Cd2Hg2Zn4P4BrCl3 (Fmm2)

Cd2Hg2Zn4P4BrCl3 was derived from HgZnPBr (Pmm2; itself a randomly generated crystal) by making a 1 + 1 superlattice of Hg and Cd (010) planes (on the ordered crystal's own axes), then replacing 75% of the Br by Cl in an ordered pattern.

Method
Structure relaxed by PBEsol in the program GPAW. Also run on that structure: the hybrid HSE03 (VASP). Relaxed separately: the machine-learned potential PET-OMAD-S.

Computing times, on virtual CPUs of a shared Intel Xeon server
Method | k-points | One run
PBEsol (GPAW) | 4×4×4 | 4.2 min on 8 CPUs
HSE03 (VASP) | 2×2×2 | not given
PET-OMAD-S | n/a | under 1 s on 1 CPU
One run is the wall time to compute the 16-atom cell from scratch, at fixed geometry with those k-points, plus any analysis of its bands, orbitals and charges, which differs between methods.

Spin-orbit coupling is left out of the properties listed below, though the crystal holds Hg. The formation energy's elemental references include the Br2 molecule and orthorhombic P.

Structure
The crystal is orthorhombic (Fmm2). Its primitive cell in POSCAR format:
Cd2Hg2Zn4P4BrCl3
1.0
-5.5722 -4.0779 0
5.5722 -4.0779 0
0 4.0779 8.6696
P Zn Cl Br Cd Hg
4 4 3 1 2 2
Direct
0.7692 0.469 0.2366
0.2676 0.9674 0.2366
0.0326 0.7324 0.7634
0.531 0.2308 0.7634
0.9311 0.8194 0.2505
0.4415 0.3229 0.2644
0.1806 0.0689 0.7495
0.6771 0.5585 0.7356
0.6749 0.8242 0.9992
0.1758 0.3251 0.0008
0.4355 0.5645 0.5
0.9242 0.0758 0.5
0.2732 0.7268 0
0.7732 0.2268 0
0.9759 0.5357 0.5
0.4643 0.0241 0.5

Properties
Method | Band gap (eV) | Formation energy (eV/atom) | Volume per atom (Å³) | Bulk modulus (GPa)
PBEsol | 1.22 | −0.410 | 24.63 | n/a
HSE03 | 2.00 | n/a | n/a | n/a
PET-OMAD-S | n/a | −0.408 | 24.66 | 37

In PBEsol the gap is indirect.

Stability
At 0 K, PET-OMAD-S finds no imaginary vibration in a supercell of 64 atoms.